Relaxed point defects in Ga2Ge2O7 (P21/c)

Each is one defect in a periodic cell, named by the atoms that it adds and removes. Nearby atoms may have rearranged, and its site needn't be the most stable one. Unless it was free, the lattice is the bulk crystal's, which may come from another functional.

O in place of one Ge atom (Ga16Ge15O57, charge -2), loosely relaxed in r2SCAN:
88
Lattice="-8.6966 0 -5.4502 2.5443 0 -10.8723 1.2722 -9.6891 -5.4362" pbc="T T T"
O -4.804 -7.685 -19.935
Ga -4.045 -8.12 -18.092
O -5.218 -6.767 -17.364
O -2.543 -4.915 -17.068
O -5.969 -9.206 -16.352
O -3.313 -7.78 -16.188
O -4.092 -1.999 -16.193
Ge 2.952 -8.813 -15.522
Ga 0.428 -6.717 -15.468
Ga -4.643 -6.605 -15.478
O -4.674 -4.783 -15.428
Ge -2.161 -8.776 -15.255
O -1.992 -2.852 -15.284
Ge -5.814 -3.787 -14.58
O -0.972 -7.674 -14.521
O -6.159 -7.28 -14.504
Ge -0.75 -3.865 -14.534
Ga -3.377 -1.826 -14.394
O -3.056 -0.035 -14.211
O 0.354 -2.782 -13.652
O -3.857 -6.863 -13.599
O 1.148 -6.881 -13.61
O -4.769 -2.805 -13.51
O -1.522 -4.918 -13.353
O -5.543 -9.471 -13.171
Ge 2.307 -5.779 -12.799
Ga -0.273 -7.848 -12.68
Ga -5.331 -7.734 -12.709
O -5.606 -0.208 -12.715
O -0.33 -0.086 -12.693
Ge -2.808 -5.813 -12.591
O -2.544 -2.21 -12.627
O -0.294 -9.682 -12.544
O -1.799 -7.043 -11.771
O -6.609 -6.657 -11.764
Ga 1.109 -2.945 -11.826
Ge -1.456 -1.065 -11.807
O -3.91 -4.842 -11.658
O 1.449 -4.741 -11.705
Ga -4.024 -2.993 -11.668
Ge -6.707 -1.091 -11.545
O -7.036 -9.552 -11.045
O -2.626 -0.025 -11.044
O 0.502 -7.439 -10.903
O -0.401 -2.175 -10.882
O -4.563 -7.694 -10.837
O -5.384 -2.021 -10.735
O -1.122 -4.823 -10.119
Ga -0.962 -6.627 -10.005
O 1.884 -2.617 -10.021
Ge -3.452 -8.79 -9.946
Ge 1.516 -8.516 -9.86
Ga -5.901 -6.752 -9.856
O -3.264 -2.758 -9.887
O -7.47 -4.845 -9.68
O -6.049 -4.943 -9.425
O 0.47 -0.042 -9.236
O 0.353 -9.541 -9.089
O -2.244 -7.766 -9.148
Ge -2.146 -3.861 -9.074
Ga 0.404 -1.857 -9.062
Ga -4.75 -1.876 -8.89
O -4.128 -0.137 -8.635
O -3.168 -5.118 -8.388
O 1.605 -4.681 -8.345
O -0.168 -6.895 -8.159
O -1.068 -2.757 -8.167
O -5.122 -7.147 -8.042
O -6.164 -2.305 -7.732
Ga -1.522 -7.958 -7.309
O 1.137 -2.103 -7.311
Ge -4.11 -5.951 -7.173
Ge 0.835 -5.753 -7.203
O -3.678 -2.412 -7.242
Ge -7.381 -1.093 -6.705
Ge -2.761 -1.086 -6.461
O -2.925 -7.027 -6.375
O -0.293 -4.777 -6.32
Ga -0.265 -2.948 -6.284
Ga -5.256 -3.076 -6.234
O -4.091 -0.22 -5.692
O -0.672 -7.626 -5.514
O -1.803 -2.156 -5.374
O 0.678 -2.053 -4.874
O -2.414 -4.919 -4.715
Ga -0.763 -1.7 -3.693
O 0.512 -4.523 -3.004
O -0.135 -1.923 -1.872

O in place of one Ge atom (Ga16Ge15O57, charge -4), loosely relaxed in r2SCAN:
88
Lattice="-8.6966 0 -5.4502 2.5443 0 -10.8723 1.2722 -9.6891 -5.4362" pbc="T T T"
O -4.741 -7.888 -20.006
O -1.915 -9.582 -19.628
Ga -3.986 -8.133 -18.156
O -5.277 -6.878 -17.396
O -0.626 -6.959 -17.27
O -2.429 -4.791 -16.88
O -5.934 -9.255 -16.221
O -3.323 -7.853 -16.231
O -1.013 -9.667 -16.126
O -4.184 -1.865 -16.118
Ge 2.819 -8.799 -15.564
Ga -4.69 -6.692 -15.544
Ga 0.209 -6.713 -15.503
O -4.694 -4.857 -15.416
Ge -2.238 -8.831 -15.196
O -2.066 -2.75 -15.196
Ge -5.818 -3.849 -14.568
Ge -0.801 -3.832 -14.57
O -1.16 -7.598 -14.451
O -6.213 -7.222 -14.477
Ga -3.495 -1.697 -14.32
O -3.839 -7.02 -13.687
O 1.102 -6.96 -13.661
O 0.286 -2.731 -13.684
O -4.847 -2.788 -13.517
O -1.503 -4.888 -13.356
O -5.814 -9.365 -13.184
Ge 2.395 -5.857 -13.019
Ge -2.773 -5.925 -12.753
Ga -0.239 -7.867 -12.676
Ga -5.37 -7.672 -12.642
O -2.681 -2.08 -12.569
O -5.525 -0.233 -12.603
O -3.968 -4.893 -12.054
O 1.54 -4.772 -11.955
Ga 1.112 -3.001 -11.894
O -1.777 -7.066 -11.802
Ge -1.47 -1.029 -11.806
O -6.719 -6.622 -11.674
Ga -4.056 -3.116 -11.657
Ge -6.672 -1.115 -11.481
O -0.348 -2.14 -10.968
O -4.597 -7.709 -10.948
O 0.489 -7.537 -10.858
O -5.388 -2.136 -10.709
O -1.087 -4.863 -10.236
O 1.853 -2.738 -10.063
Ge -3.559 -8.712 -9.98
Ga -0.969 -6.67 -10.018
O -5.179 -4.875 -9.922
O -3.181 -2.855 -9.945
Ge 1.53 -8.562 -9.743
Ga -6.433 -6.233 -9.654
O -2.358 -7.668 -9.179
O 0.296 -9.589 -9.086
Ge -2.041 -3.908 -9.116
Ga 0.457 -1.851 -9.101
O 0.452 -0.041 -9.146
O -7.875 -5.257 -8.903
Ga -4.763 -2.146 -8.86
O -4.271 -0.279 -8.703
O -5.079 -4.292 -8.574
O 1.563 -4.698 -8.342
O -0.976 -2.778 -8.234
O -5.302 -6.878 -8.082
O -0.25 -6.892 -8.13
O -2.614 -5.115 -7.987
O -6.187 -2.152 -7.595
O -1.796 -9.682 -7.388
Ga -1.753 -7.845 -7.303
Ge -4.204 -5.637 -7.342
O 1.161 -2.053 -7.305
Ge 0.772 -5.755 -7.194
O -3.696 -2.418 -7.192
O -1.643 -0.009 -7.201
Ge -7.482 -1.065 -6.72
Ge -2.8 -1.072 -6.453
Ga -0.247 -2.927 -6.327
O -0.166 -4.731 -6.172
Ga -5.318 -2.979 -6.123
O -0.849 -7.621 -5.506
O -4.053 -0.245 -5.547
O -1.782 -2.146 -5.42
O 0.687 -2.089 -4.87
O -2.364 -4.883 -4.66
Ga -0.789 -1.731 -3.725
O -0.08 -2.097 -1.971
O -0.07 -0.076 -0.341

O in place of one Ge atom (Ga16Ge15O57, charge +1, atomic moments summing to 0.8 μB), loosely relaxed in r2SCAN:
88
Lattice="-8.6966 0 -5.4502 2.5443 0 -10.8723 1.2722 -9.6891 -5.4362" pbc="T T T"
O -4.687 -7.683 -20.074
O -1.967 -9.628 -19.807
O -5.08 -5.27 -18.904
Ga -3.98 -7.892 -18.243
O -5.459 -7.098 -17.257
O -0.52 -7.015 -17.228
O -2.552 -4.797 -17.085
O -3.206 -7.613 -16.4
O -4.139 -2.04 -16.232
O -4.805 -4.863 -15.607
Ga -4.628 -6.668 -15.492
Ga 0.305 -6.651 -15.453
Ge 2.804 -8.716 -15.417
Ge -2.157 -8.638 -15.36
O -1.948 -2.698 -15.316
O -6.017 -7.634 -14.556
Ge -5.797 -3.857 -14.604
O -1.147 -7.462 -14.491
Ge -0.878 -3.851 -14.493
O -3.223 -9.589 -14.377
Ga -3.376 -1.765 -14.397
O -3.897 -6.851 -13.62
O 1.09 -6.926 -13.623
O -4.731 -2.866 -13.56
O 0.235 -2.784 -13.574
O -1.893 -4.678 -13.355
O -0.428 -9.687 -12.852
Ga -5.239 -7.916 -12.767
O -5.367 -0.026 -12.814
Ga -0.325 -7.873 -12.733
Ge 2.174 -5.91 -12.631
O -2.639 -2.043 -12.591
Ge -2.882 -5.852 -12.539
Ge -6.419 -1.019 -11.862
O -1.759 -7.003 -11.781
O -6.598 -6.836 -11.843
Ge -1.452 -0.985 -11.811
O 1.172 -4.864 -11.698
Ga -3.996 -3.065 -11.703
Ga 1.03 -3.05 -11.749
O -3.966 -4.908 -11.523
O -4.484 -7.658 -10.925
O 0.456 -7.638 -10.883
O -0.35 -2.049 -10.882
O -5.344 -2.02 -10.843
O -2.233 -0.012 -10.603
O -6.48 -4.57 -10.376
O -1.107 -4.835 -10.181
Ga -5.893 -6.639 -10.055
Ga -0.946 -6.65 -10.005
O 1.866 -2.678 -10
Ge -3.418 -8.694 -9.904
Ge 1.52 -8.706 -9.919
O -3.23 -2.76 -9.894
O -7.144 -3.859 -9.459
O -2.405 -7.492 -9.072
Ge -2.057 -3.838 -9.129
Ga 0.44 -1.794 -9.058
Ga -4.574 -1.718 -9.004
O 0.646 0 -8.859
O 0.579 -9.685 -8.836
O 1.69 -4.837 -8.366
O -5.167 -6.751 -8.255
O -0.165 -6.972 -8.177
O -0.974 -2.76 -8.195
O -2.853 -4.839 -7.961
O -6.032 -2.434 -8.002
Ga -1.613 -7.887 -7.297
O 1.247 -2.196 -7.268
O -6.611 -0.05 -7.325
Ge 0.868 -5.865 -7.24
Ge -4.072 -5.799 -7.18
O -3.754 -2.092 -7.164
Ga -0.21 -3.107 -6.437
Ge -7.719 -1.063 -6.443
Ge -2.616 -1.005 -6.35
O -0.191 -4.913 -6.243
Ga -5.224 -2.98 -6.244
O 1.049 -9.669 -5.764
O -0.841 -7.633 -5.453
O 1.09 -0.181 -5.46
O -1.449 -2.057 -5.412
O -3.497 -0.045 -5.2
O -2.421 -4.836 -4.633
O 0.702 -2.946 -4.562
Ga -0.922 -1.788 -3.533
O -3.085 -0.002 -2.033
O -0.063 -2.234 -1.852

O in place of one Ge atom (Ga16Ge15O57, charge -1, atomic moments summing to 0.9 μB), loosely relaxed in r2SCAN:
88
Lattice="-8.6966 0 -5.4502 2.5443 0 -10.8723 1.2722 -9.6891 -5.4362" pbc="T T T"
O -4.82 -7.68 -19.948
Ga -4.035 -8.103 -18.104
O -5.248 -6.795 -17.351
O -2.545 -4.909 -17.08
O -5.982 -9.283 -16.356
O -3.299 -7.738 -16.227
O -4.084 -1.99 -16.195
Ge 2.923 -8.821 -15.524
Ga 0.416 -6.697 -15.495
Ga -4.62 -6.582 -15.471
O -4.702 -4.764 -15.488
Ge -2.162 -8.753 -15.289
O -1.98 -2.831 -15.299
Ge -5.808 -3.774 -14.591
O -0.975 -7.657 -14.546
O -6.134 -7.316 -14.52
Ge -0.759 -3.857 -14.537
Ga -3.372 -1.806 -14.404
O -3.057 -0.009 -14.221
O 1.137 -6.869 -13.621
O -3.853 -6.834 -13.608
O 0.346 -2.789 -13.636
O -4.761 -2.803 -13.515
O -1.549 -4.909 -13.376
O -5.493 -9.497 -13.138
Ga -0.29 -7.864 -12.712
Ga -5.297 -7.751 -12.737
Ge 2.225 -5.819 -12.698
O -5.548 -0.199 -12.732
O -0.329 -0.082 -12.717
Ge -2.804 -5.806 -12.575
O -2.536 -2.202 -12.646
O -1.787 -7.045 -11.781
O -6.577 -6.669 -11.758
Ga 1.076 -2.931 -11.801
Ge -1.462 -1.048 -11.826
O 1.382 -4.74 -11.655
Ga -4.001 -2.992 -11.68
O -3.907 -4.843 -11.627
Ge -6.643 -1.097 -11.601
O -7.068 -9.549 -11.055
O -2.632 -0.005 -11.074
O -4.523 -7.698 -10.859
O 0.519 -7.462 -10.927
O -0.422 -2.147 -10.868
O -5.4 -2.067 -10.74
O -1.129 -4.824 -10.152
Ga -0.937 -6.624 -10.023
O 1.861 -2.611 -10.005
Ge -3.416 -8.785 -9.943
Ge 1.527 -8.538 -9.875
Ga -5.898 -6.852 -9.905
O -3.256 -2.725 -9.899
O -7.515 -4.786 -9.507
O -6.198 -4.997 -9.282
O -2.226 -7.743 -9.151
O 0.465 -0.031 -9.195
O 0.393 -9.568 -9.072
Ge -2.149 -3.857 -9.11
Ga 0.378 -1.847 -9.049
Ga -4.751 -1.837 -8.889
O -4.177 -0.087 -8.677
O -3.204 -5.078 -8.421
O 1.654 -4.694 -8.322
O -0.148 -6.889 -8.166
O -1.054 -2.811 -8.159
O -5.137 -7.099 -8.093
O -6.168 -2.334 -7.75
Ga -1.51 -7.954 -7.322
O -3.681 -2.383 -7.251
O 1.108 -2.086 -7.289
Ge -4.102 -5.927 -7.191
Ge 0.861 -5.766 -7.207
O -1.573 -0.004 -7.173
Ge -7.396 -1.094 -6.69
Ge -2.745 -1.085 -6.465
O -2.925 -7.01 -6.405
Ga -0.279 -2.984 -6.283
O -0.204 -4.811 -6.234
Ga -5.249 -3.066 -6.241
O -4.046 -0.197 -5.687
O -0.684 -7.626 -5.519
O -1.776 -2.14 -5.382
O 0.677 -2.199 -4.807
O -2.397 -4.895 -4.721
Ga -0.767 -1.731 -3.666
O 0.498 -4.504 -2.866
O -0.132 -1.956 -1.85

O in place of one Ge atom (Ga16Ge15O57, charge -3, atomic moments summing to 0.9 μB), loosely relaxed in r2SCAN:
88
Lattice="-8.6966 0 -5.4502 2.5443 0 -10.8723 1.2722 -9.6891 -5.4362" pbc="T T T"
O -4.727 -8.002 -19.978
O -1.912 -9.607 -19.622
Ga -4.01 -8.166 -18.12
O -5.26 -6.888 -17.378
O -0.558 -7.036 -17.239
O -2.498 -4.823 -16.983
O -5.965 -9.25 -16.284
O -1.017 -9.679 -16.161
O -3.301 -7.826 -16.218
O -4.166 -1.906 -16.139
Ge 2.826 -8.872 -15.564
Ga -4.683 -6.679 -15.517
Ga 0.296 -6.732 -15.451
O -4.684 -4.849 -15.433
Ge -2.192 -8.805 -15.214
O -2.042 -2.772 -15.238
Ge -5.808 -3.847 -14.579
Ge -0.789 -3.84 -14.568
O -1.132 -7.585 -14.451
O -6.196 -7.265 -14.475
Ga -3.46 -1.724 -14.353
O 0.311 -2.752 -13.69
O 1.113 -6.966 -13.641
O -3.885 -6.904 -13.614
O -4.794 -2.832 -13.517
O -1.533 -4.86 -13.35
O -5.625 -9.396 -13.102
Ge 2.432 -5.875 -13.023
Ga -0.271 -7.846 -12.668
Ge -2.789 -5.855 -12.667
O -0.377 -9.676 -12.597
Ga -5.37 -7.669 -12.613
O -2.64 -2.085 -12.595
O -5.513 -0.265 -12.602
O 1.585 -4.773 -11.972
Ga 1.138 -3.012 -11.902
O -1.804 -7.047 -11.777
O -3.863 -4.85 -11.754
Ge -1.438 -1.052 -11.802
O -6.741 -6.624 -11.691
Ga -4.031 -3.026 -11.668
Ge -6.692 -1.123 -11.501
O -0.344 -2.188 -10.966
O 0.466 -7.487 -10.867
O -4.689 -7.612 -10.822
O -5.378 -2.077 -10.705
O -1.088 -4.842 -10.187
O 1.871 -2.729 -10.064
Ge -3.593 -8.686 -9.956
Ga -1.001 -6.651 -9.999
O -5.562 -4.698 -9.998
O -3.185 -2.771 -9.924
Ge 1.512 -8.529 -9.815
Ga -6.401 -6.436 -9.713
O 0.419 -0.089 -9.175
O 0.349 -9.563 -9.056
O -2.355 -7.691 -9.15
Ge -2.08 -3.874 -9.119
Ga 0.441 -1.897 -9.102
O -7.835 -5.386 -8.948
Ga -4.759 -1.991 -8.872
O -5.149 -4.229 -8.831
O -4.24 -0.191 -8.673
O 1.587 -4.711 -8.343
O -1.006 -2.78 -8.21
O -5.286 -6.902 -8.097
O -0.257 -6.873 -8.129
O -2.789 -5.102 -8.085
O -6.193 -2.215 -7.646
Ga -1.666 -7.909 -7.298
O 1.165 -2.089 -7.317
Ge -4.153 -5.817 -7.218
Ge 0.755 -5.729 -7.194
O -3.708 -2.386 -7.206
Ge -7.454 -1.083 -6.723
Ge -2.83 -1.038 -6.432
Ga -0.277 -2.913 -6.327
O -0.223 -4.724 -6.195
Ga -5.301 -2.994 -6.163
O -4.124 -0.18 -5.601
O -0.805 -7.649 -5.494
O -1.809 -2.117 -5.402
O 0.675 -2.085 -4.884
O -2.427 -4.913 -4.707
Ga -0.786 -1.712 -3.723
O -0.07 -2.086 -1.979
O -3.002 -0.043 -1.94
O -0.031 -0.045 -0.391

Ga in place of one O atom (Ga17Ge16O55, charge +1), loosely relaxed in r2SCAN:
88
Lattice="-8.6966 0 -5.4502 2.5443 0 -10.8723 1.2722 -9.6891 -5.4362" pbc="T T T"
O -4.76 -7.724 -19.981
Ga -4.067 -7.915 -18.117
O -5.48 -6.971 -17.259
O -2.374 -4.809 -16.966
O -1.344 -9.631 -16.408
O 1.737 -7.748 -16.333
O -3.265 -7.538 -16.288
O -4.066 -2.054 -16.289
O -6.076 -0.152 -16.195
O -4.923 -4.77 -15.657
Ga -4.69 -6.567 -15.497
Ga 0.448 -6.593 -15.468
Ge 2.778 -8.81 -15.333
Ge -2.187 -8.575 -15.316
O -6.018 -7.655 -14.641
O -1.034 -7.453 -14.574
Ge -5.806 -3.84 -14.487
Ge -0.825 -3.779 -14.534
Ga -3.301 -1.796 -14.484
O -3.255 -9.475 -14.271
O -3.085 0.001 -14.318
O -2.152 -4.642 -13.769
O 1.198 -6.94 -13.666
O -3.991 -6.759 -13.588
O -4.724 -2.724 -13.591
O 0.166 -2.692 -13.518
O -6.4 -4.939 -13.254
O -0.539 -9.654 -12.998
Ga -5.199 -8.093 -12.912
Ga -0.255 -7.849 -12.77
Ge 2.237 -5.797 -12.734
Ge -2.881 -5.742 -12.655
O -2.508 -2.073 -12.658
O -5.435 -0.043 -12.729
O -6.721 -7.304 -11.94
O -1.714 -6.821 -11.892
Ge -6.58 -0.995 -11.85
O 1.057 -4.875 -11.843
Ge -1.447 -0.904 -11.836
Ga 0.942 -3.059 -11.696
Ga -3.986 -2.722 -11.743
O -3.827 -4.633 -11.557
O -4.436 -8.138 -11.093
O 0.386 -7.607 -10.898
O -0.411 -1.964 -10.822
O -5.455 -1.933 -10.788
O -1.909 -9.602 -10.605
Ga -5.847 -7.187 -10.158
Ga -0.977 -6.572 -10.078
Ga -5.019 -5.089 -10.14
O -1.206 -4.752 -10.126
Ge -3.276 -8.804 -9.906
Ge 1.446 -8.69 -9.936
O -3.254 -2.54 -9.898
O 1.607 -2.926 -9.837
Ge -6.894 -3.795 -9.228
O -2.401 -7.449 -9.125
Ge -2.231 -3.773 -9.129
Ga 0.289 -1.878 -8.941
Ga -4.698 -1.606 -8.906
O 0.555 -9.661 -8.809
O 0.543 -0.078 -8.823
O -3.642 -4.831 -8.619
O -0.152 -6.787 -8.239
O -7.758 -4.966 -8.2
O -6.002 -2.708 -8.051
O -5.126 -7.09 -8.012
O -1.114 -2.909 -8.037
O -6.783 -0.196 -7.622
O -1.741 -9.62 -7.438
Ga -1.509 -7.822 -7.357
Ge 1.022 -5.962 -7.168
Ge -4.147 -5.89 -7.195
O 1.16 -2.274 -7.203
O -3.823 -2.012 -7.188
O -2.753 -6.681 -6.463
Ge -7.702 -1.093 -6.457
Ge -2.6 -0.998 -6.406
Ga -5.21 -3.016 -6.287
Ga -0.218 -3.164 -6.177
O 0.103 -4.974 -6.057
O 0.823 -0.05 -5.732
O -1.596 -2.095 -5.425
O -2.208 -4.769 -4.486
O -4.372 -2.604 -4.546
O 0.522 -2.713 -4.424
Ga -0.908 -1.79 -3.53
O -0.157 -2.216 -1.735

Ga in place of one O atom (Ga17Ge16O55, charge +3), loosely relaxed in r2SCAN:
88
Lattice="-8.6966 0 -5.4502 2.5443 0 -10.8723 1.2722 -9.6891 -5.4362" pbc="T T T"
O -1.969 -9.664 -19.879
O -4.39 -9.639 -18.461
Ga -3.925 -7.921 -18.038
O -5.395 -6.948 -17.296
O -2.413 -4.852 -16.932
O -3.279 -7.632 -16.261
O -4.117 -2.117 -16.242
O -5.797 -9.587 -16.053
O -4.831 -4.819 -15.683
Ga 0.308 -6.685 -15.42
Ga -4.703 -6.624 -15.421
O 0.247 -4.857 -15.429
Ge -2.224 -8.751 -15.328
Ge 3.009 -8.725 -15.041
O -1.06 -7.674 -14.558
Ge -5.712 -3.76 -14.634
O -6.197 -7.438 -14.456
Ge -0.816 -3.829 -14.514
O 1.661 -9.632 -14.374
Ga -3.249 -1.795 -14.437
O -2.115 -4.719 -13.728
O 1.058 -6.972 -13.578
O -3.955 -6.882 -13.588
O -4.657 -2.762 -13.59
O 0.25 -2.8 -13.501
O -6.464 -4.713 -13.364
Ga -0.253 -8.105 -12.79
Ge -2.79 -5.905 -12.664
O -2.451 -2.16 -12.674
Ga -5.3 -7.889 -12.649
Ge 2.092 -5.91 -12.613
O -1.624 -6.995 -11.926
O -6.8 -7.012 -11.847
Ga -3.907 -3.004 -11.78
Ge -6.452 -0.995 -11.827
Ge -1.449 -0.967 -11.794
Ga 1.004 -3.001 -11.663
O 1.196 -4.834 -11.624
O -3.786 -4.915 -11.509
O -2.775 -0.012 -11.159
O 0.49 -7.782 -10.944
O -4.348 -7.518 -10.901
O -5.333 -2.057 -10.904
O 2.286 -0.167 -10.862
O -2.198 -9.589 -10.834
O -0.45 -2.049 -10.772
O -1.149 -4.919 -10.201
Ga -0.927 -6.747 -10.132
O -6.259 -5.037 -10.097
Ga -4.613 -5.888 -10.014
Ge -3.394 -8.726 -9.922
Ge 1.573 -8.72 -9.865
O -3.164 -2.717 -9.948
O 1.713 -2.74 -9.857
Ge -2.109 -3.916 -9.18
O -2.359 -7.539 -9.09
Ge -7.102 -3.853 -9.041
Ga -4.586 -1.821 -9.005
Ga 0.29 -1.769 -8.938
O -4.452 -0.02 -8.817
O -3.512 -5.02 -8.627
O -0.176 -6.844 -8.306
O -5.258 -6.866 -8.166
O -1.014 -3.053 -8.071
O -5.943 -2.935 -8.113
Ge 1.057 -5.887 -7.498
O -1.704 -0.225 -7.486
O -1.693 -9.657 -7.33
Ga -1.479 -7.854 -7.281
O -3.827 -2.212 -7.207
O -6.646 -0.008 -7.224
Ge -4.139 -5.898 -7.141
O 1.031 -2.045 -7.129
O -2.901 -6.894 -6.408
Ge -2.702 -1.12 -6.375
Ge -7.736 -1.024 -6.325
O 0.147 -5.021 -6.17
Ga -0.245 -3.17 -6.229
Ga -5.233 -3.055 -6.217
O -0.7 -7.484 -5.393
O -1.633 -2.154 -5.374
Ga 0.897 -6.35 -4.827
O 0.542 -2.765 -4.464
O -4.349 -2.624 -4.515
Ga -0.899 -1.833 -3.522
O -0.677 -0.032 -3.413
O 0.478 -5.2 -3.135
O -0.023 -2.244 -1.766

Ga in place of one O atom (Ga17Ge16O55, charge +5), loosely relaxed in r2SCAN:
88
Lattice="-8.6966 0 -5.4502 2.5443 0 -10.8723 1.2722 -9.6891 -5.4362" pbc="T T T"
O -4.785 -7.322 -19.999
O -4.282 -9.555 -18.32
Ga -3.983 -7.753 -18.251
O -5.466 -6.951 -17.257
O -0.506 -7.086 -17.214
O -3.223 -7.505 -16.446
O -3.927 -2.058 -16.192
Ga 0.369 -6.667 -15.476
Ga -4.633 -6.582 -15.494
O -4.718 -4.774 -15.534
Ge -2.2 -8.537 -15.435
Ge 2.853 -8.577 -15.254
O -1.786 -2.774 -15.293
O -6.089 -7.526 -14.553
O -1.092 -7.487 -14.579
Ge -5.776 -3.795 -14.577
O 1.763 -9.605 -14.393
O -3.275 -9.487 -14.404
Ge -0.723 -3.946 -14.444
Ga -3.27 -1.911 -14.299
O -3.072 -0.095 -14.188
O -3.869 -6.973 -13.69
O 2.838 -4.695 -13.701
O 1.081 -6.957 -13.619
O -1.908 -4.817 -13.543
O -4.718 -2.849 -13.48
O 0.195 -2.677 -13.547
Ga -5.201 -8.084 -12.867
Ga -0.355 -7.94 -12.842
Ge -2.846 -5.958 -12.627
Ge 2.093 -5.864 -12.634
O -2.498 -2.249 -12.556
O -6.469 -6.902 -11.935
O -1.755 -7.106 -11.827
Ga 1.077 -3.028 -11.793
Ge -1.461 -1.069 -11.751
Ge -6.296 -0.972 -11.801
Ga -3.928 -3.234 -11.677
O -3.916 -5.058 -11.588
O 1.153 -4.831 -11.595
O -4.456 -7.952 -10.999
O 0.425 -7.699 -10.992
O -5.172 -1.987 -10.846
O -0.262 -2.013 -10.836
O -7.099 -9.389 -10.719
O -2.577 -0.242 -10.667
O -7.263 -0.211 -10.459
O -1.129 -4.872 -10.242
Ga -5.706 -6.711 -10.138
Ga -0.949 -6.656 -10.08
Ge 1.567 -8.582 -10.033
O 2.037 -2.502 -10.019
O -5.916 -4.892 -9.907
O -3.111 -2.912 -9.884
Ge -3.429 -8.764 -9.796
Ge -7.574 -4.458 -9.769
Ga -4.132 -1.526 -9.27
O -2.304 -7.59 -9.079
Ge -1.937 -3.934 -9.044
Ga 0.506 -1.74 -9.022
Ga -7.91 -1.314 -8.804
O 1.577 -4.636 -8.372
O -4.965 -7.015 -8.315
O -0.158 -6.839 -8.147
O -0.879 -2.806 -8.133
O -2.652 -4.885 -7.769
O -1.933 -0.054 -7.573
O -6.909 -0.283 -7.503
Ga -1.55 -7.837 -7.27
Ge -4.012 -5.885 -7.287
Ge 1.04 -5.864 -7.269
O -4.084 -2.017 -7.292
O 1.218 -1.988 -7.187
O -5.222 -4.844 -6.571
Ge -2.787 -1.068 -6.483
Ga -0.217 -2.872 -6.303
Ga -5.101 -3.136 -6.087
O 0.294 -4.774 -5.967
Ge -7.75 -1.099 -6.047
O -0.749 -7.615 -5.491
O -1.682 -2.017 -5.451
O -3.381 -0.21 -4.979
O -2.265 -4.846 -4.652
O 0.795 -2.714 -4.55
Ga -2.258 -1.039 -3.613
O -0.651 -0.059 -3.567
O -3.01 -0.07 -2.02
O 0.002 -2.073 -1.735

Ga in place of one O atom (Ga17Ge16O55, charge -1), loosely relaxed in r2SCAN:
88
Lattice="-8.6966 0 -5.4502 2.5443 0 -10.8723 1.2722 -9.6891 -5.4362" pbc="T T T"
O -4.846 -7.467 -19.997
O -4.375 -9.635 -18.46
Ga -4.055 -7.867 -18.198
O -5.417 -6.895 -17.284
O -2.503 -4.902 -17.042
O -1.338 -9.585 -16.543
O -3.309 -7.672 -16.302
O -4.079 -2.101 -16.283
O -5.85 -0.04 -15.999
O -4.934 -4.806 -15.628
Ga -4.648 -6.6 -15.479
Ga 0.42 -6.642 -15.498
Ge -2.18 -8.671 -15.336
Ge 2.851 -8.72 -15.334
O -5.985 -7.681 -14.625
O -0.975 -7.599 -14.603
Ge -0.773 -3.853 -14.621
Ge -5.823 -3.853 -14.479
Ga -3.3 -1.853 -14.455
O -3.047 -0.058 -14.302
O -3.066 -9.521 -14.106
O -1.96 -4.983 -14.017
O 1.162 -6.916 -13.642
O -3.96 -6.8 -13.587
O -4.735 -2.755 -13.61
O 0.196 -2.827 -13.526
O 2.976 -4.488 -13.382
O -6.436 -4.996 -13.279
Ga -5.233 -8.043 -12.834
Ga -0.207 -7.955 -12.775
Ge -2.721 -5.848 -12.717
Ge 2.129 -5.794 -12.624
O -2.565 -2.178 -12.64
O -6.796 -7.328 -11.94
O -1.627 -6.983 -11.918
Ge -6.528 -0.895 -11.862
Ge -1.49 -1.015 -11.837
Ga 0.915 -3.116 -11.65
O 0.95 -4.95 -11.643
Ga -4.064 -2.905 -11.638
O -3.253 -4.769 -11.482
O 2.121 -9.652 -11.206
O -4.487 -7.963 -11.011
O 0.438 -7.608 -10.881
Ga -5.438 -4.682 -10.854
O -0.464 -2.056 -10.796
O -5.275 -1.456 -10.759
O -2.04 -9.615 -10.701
Ga -5.852 -6.853 -10.128
Ga -0.972 -6.594 -10.094
Ge -3.349 -8.786 -9.924
Ge 1.462 -8.695 -9.916
O -0.977 -4.787 -9.869
O -3.18 -2.504 -9.863
O 1.622 -2.886 -9.816
O -2.391 -7.505 -9.124
Ge -7.039 -3.878 -9.132
Ge -2.17 -3.773 -9.115
O 0.46 -0.013 -9.004
Ga 0.293 -1.826 -8.918
Ga -4.689 -1.636 -8.896
O 0.531 -9.662 -8.826
O -3.491 -4.755 -8.475
O -0.172 -6.902 -8.236
O -5.132 -7.022 -8.143
O -6.026 -2.729 -8.064
O -1.085 -2.826 -8.008
O -6.751 -0.165 -7.531
O -1.654 -0.081 -7.472
Ga -1.546 -7.922 -7.359
Ge -4.101 -5.869 -7.265
Ge 0.945 -6.004 -7.192
O 1.207 -2.204 -7.177
O -3.841 -2.076 -7.165
O -2.844 -6.827 -6.465
Ge -2.626 -1.05 -6.403
Ge -7.701 -1.045 -6.368
Ga -5.249 -3.082 -6.31
Ga -0.198 -3.09 -6.162
O 0.098 -4.916 -6.121
O -0.771 -7.708 -5.504
O -1.65 -2.123 -5.372
O -2.192 -4.811 -4.669
O -4.403 -2.694 -4.544
O 0.525 -2.617 -4.406
Ga -0.917 -1.801 -3.478
O -2.975 -0.049 -1.953
O -0.304 -2.015 -1.61
